Relaxed structures from a DFT study of a free-standing (0001) film of 8 cation layers cut from α (corundum, R-3c) Al2O3; indexed on a 4.8 × 4.8 × 13.0 Å cell, with 1 NH3 taken up on each face per 20 Å² cell

They can include metastable forms, forms that only their symmetry keeps from distorting, and reference structures, such as a clean host or a free molecule. Many lattices were held, and may come from another functional. Learned potentials proposed many of the starting structures, and made any amorphous part.

A film (16 Al, 6 H, 2 N and 24 O atoms), relaxed in r2SCAN+rVV10:
48
Lattice="4.7496 0 0 2.3748 4.1133 0 0 0 34.6" pbc="T T F"
H 2.059 2.99 6.989
H 3.53 3.778 6.997
N 2.819 3.333 7.565
H 3.244 2.519 8.06
Al 0.014 0.005 9.386
O 3.889 1.468 9.635
O 1.684 0.067 9.767
O 1.569 2.667 9.779
Al 4.749 2.755 10.637
Al 2.366 1.381 10.9
O 5.473 1.471 11.885
O 3.278 2.732 11.882
O 5.482 4.037 11.892
Al 4.746 0.001 12.748
Al 4.747 2.741 13.22
O 4.024 1.263 14.065
O 6.392 2.854 14.057
O 3.826 4.109 14.057
Al 2.372 1.371 14.892
Al 4.747 0.001 15.384
O 3.098 0.111 16.218
O 0.918 1.372 16.219
O 3.099 2.631 16.219
Al 4.747 2.743 17.061
Al 2.372 1.372 17.537
O 4.019 1.483 18.379
O 6.202 2.743 18.379
O 4.021 4.002 18.379
Al 4.748 0.001 19.215
Al 4.748 2.743 19.706
O 3.293 0.003 20.542
O 0.73 1.258 20.534
O 3.096 2.853 20.541
Al 2.372 1.372 21.378
Al 4.748 0.002 21.851
O 1.636 0.108 22.713
O 3.862 1.383 22.706
O 1.63 2.639 22.716
Al 4.754 2.754 23.698
Al 2.386 1.377 23.961
O 3.274 2.687 24.832
O 5.469 4.087 24.819
O 5.59 1.478 24.963
Al 2.386 4.102 25.213
H 6.176 2.562 26.537
N 6.67 3.336 27.033
H 2.662 2.941 27.599
H 5.995 3.823 27.611

A film (16 Al, 6 H, 2 N and 24 O atoms), relaxed in r2SCAN+rVV10:
48
Lattice="4.7496 0 0 2.3748 4.1133 0 0 0 34.6" pbc="T T F"
H 2.1 2.912 6.988
H 3.57 3.702 6.987
N 2.861 3.258 7.559
H 3.288 2.446 8.057
Al 2.432 4.048 9.379
O 3.932 1.398 9.628
O 1.612 2.597 9.773
O 4.101 4.11 9.76
Al 4.791 2.685 10.631
Al 2.408 1.311 10.893
O 5.515 1.401 11.878
O 3.321 2.662 11.875
O 5.524 3.967 11.885
Al 2.413 4.044 12.741
Al 4.788 2.672 13.213
O 1.684 2.785 14.048
O 3.867 4.04 14.049
O 4.065 1.194 14.057
Al 2.414 1.302 14.884
Al 2.413 4.045 15.375
O 3.139 0.042 16.21
O 0.959 1.303 16.21
O 3.14 2.563 16.211
Al 4.787 2.673 17.051
Al 2.412 1.303 17.529
O 4.06 1.414 18.369
O 6.241 2.674 18.37
O 4.06 3.935 18.37
Al 2.412 4.045 19.205
Al 4.786 2.675 19.696
O 0.766 1.192 20.532
O 3.134 2.783 20.524
O 5.707 4.05 20.531
Al 2.412 1.305 21.368
Al 2.412 4.046 21.84
O 1.676 0.009 22.696
O 3.879 1.314 22.706
O 1.685 2.575 22.703
Al 4.792 2.665 23.688
Al 2.408 1.291 23.95
O 0.839 1.38 24.81
O 5.474 3.98 24.821
O 3.268 2.579 24.953
Al 2.393 4.042 25.202
H 3.912 1.528 26.528
N 4.33 0.711 27.023
H 3.61 0.262 27.577
H 5.083 1.047 27.613

A film (16 Al, 6 H, 2 N and 24 O atoms), relaxed in r2SCAN+rVV10:
48
Lattice="4.7496 0 0 2.3748 4.1133 0 0 0 34.7" pbc="T T F"
H 4.138 0.745 7.023
H 6.448 3.192 7.092
N 6.421 4.051 7.628
H 5.503 4.109 8.12
Al 2.563 4.049 9.452
O 4.266 4.075 9.7
O 4.089 1.372 9.841
O 1.78 2.572 9.832
Al 4.951 2.686 10.702
Al 2.578 1.323 10.964
O 3.476 2.701 11.949
O 5.666 3.971 11.946
O 0.944 1.409 11.956
Al 2.566 4.065 12.812
Al 4.939 2.694 13.284
O 4.214 1.213 14.12
O 1.834 2.807 14.121
O 4.02 4.059 14.129
Al 2.564 1.322 14.956
Al 2.565 4.064 15.447
O 3.292 0.062 16.282
O 1.109 1.323 16.281
O 3.29 2.581 16.283
Al 4.938 2.693 17.123
Al 2.563 1.322 17.601
O 4.211 1.433 18.442
O 1.641 2.692 18.442
O 4.211 3.953 18.442
Al 2.562 4.063 19.277
Al 4.936 2.692 19.768
O 0.916 1.209 20.604
O 3.284 2.8 20.595
O 5.857 4.067 20.603
Al 2.561 1.322 21.439
Al 2.561 4.062 21.912
O 1.825 0.025 22.767
O 4.028 1.33 22.778
O 1.834 2.592 22.775
Al 4.94 2.681 23.759
Al 2.557 1.307 24.022
O 0.987 1.395 24.88
O 5.622 3.996 24.892
O 3.416 2.595 25.024
Al 2.541 4.057 25.274
H 4.061 1.545 26.599
N 4.483 0.729 27.095
H 3.767 0.282 27.656
H 5.239 1.068 27.677
